Relaxed structures: Zn0.375Cd0.625S0.4375Te0.5625/Hg0.6875Zn0.3125S0.375Te0.625 on ZnTe(001)

Each layer is strained to the substrate's lattice, and an alloy is one quasirandom cell.

A superlattice of the two layers (Cd15Hg18S18Te30Zn15), relaxed in r2SCAN:
96
Lattice="8.6083 0 0 0 8.6083 0 0 0 36.6258" pbc="T T T"
Cd 8.437 4.308 0.705
Zn 8.522 8.567 0.741
Cd 4.446 0.134 0.781
Cd 4.551 4.072 0.786
Te 2.055 0.052 2.184
Te 2.163 4.273 2.221
Te 6.616 0.011 2.494
S 6.531 4.244 2.455
Zn 6.516 6.224 3.744
Zn 6.644 2.334 3.853
Cd 2.153 6.489 3.879
Cd 1.9 2.151 3.992
Te 4.414 2.118 5.227
S 8.413 2.209 5.414
Te 4.47 6.473 5.377
Te 8.489 6.393 5.455
Zn 8.408 0.191 6.662
Zn 4.54 0.061 6.78
Zn 8.534 4.106 6.838
Cd 4.243 4.221 7.015
Te 2.13 0.089 7.992
S 6.507 0.105 8.046
S 1.918 4.15 8.122
S 6.589 4.19 8.13
Cd 6.529 6.465 9.25
Cd 1.993 6.312 9.436
Cd 6.504 2.135 9.618
Cd 2.064 2.224 9.822
S 4.359 2.248 10.987
Te 4.332 6.336 10.955
S 8.506 2.13 11.199
Te 8.49 6.525 11.204
Cd 4.394 0.126 12.364
Zn 8.515 0.199 12.493
Cd 4.543 4.137 12.696
Cd 8.408 4.183 12.75
Te 2.078 0.151 13.896
Te 6.523 0.073 14.164
Te 2.184 4.251 14.175
S 6.454 4.254 14.414
Zn 6.462 6.37 15.534
Cd 2.247 6.612 15.598
Zn 6.566 2.252 15.71
Cd 2.024 2.075 15.899
S 8.421 2.028 17.114
Te 8.537 6.474 17.124
Te 4.47 6.712 17.234
Te 4.439 2.024 17.259
Hg 8.604 4.083 18.54
Hg 4.371 4.386 18.683
Hg 8.456 0.031 18.862
Zn 4.379 0.088 19.031
S 2.241 0.155 20.095
S 6.323 0.126 20.331
Te 2.122 4.302 20.3
Te 6.54 4.298 20.408
Hg 2.106 6.761 21.631
Hg 2.166 2.056 21.918
Hg 6.494 6.676 21.852
Hg 6.364 2.116 22.086
Te 4.228 6.357 23.416
S 4.237 2.034 23.471
Te 0.073 6.629 23.575
Te 0.019 2.045 23.705
Hg 4.229 4.026 25.034
Hg 4.251 8.598 25.01
Hg 0.075 4.398 25.263
Zn 0.035 8.577 25.275
Te 6.471 8.53 26.683
Te 2.129 0.049 26.789
Te 6.36 4.429 26.841
Te 2.252 4.264 27.004
Zn 2.378 6.559 28.301
Hg 6.472 2.122 28.363
Zn 6.173 6.567 28.364
Zn 2.188 2.054 28.477
Te 8.597 6.503 29.527
S 0.162 1.993 29.634
S 4.176 1.938 29.702
S 4.262 6.668 29.695
Hg 0.156 4.131 30.933
Hg 4.254 4.257 30.872
Zn 4.265 0.032 31.102
Hg 0.166 -0.001 31.331
S 6.299 0.109 32.337
Te 6.475 4.273 32.504
S 2.402 0.083 32.596
Te 2.22 4.347 32.736
Hg 6.339 6.702 33.841
Hg 6.291 2.007 34.077
Hg 2.215 6.728 34.249
Hg 2.311 2.077 34.331
Te 8.478 6.583 35.715
Te 8.527 2 35.766
S 4.409 2.092 35.82
Te 4.444 6.429 35.863
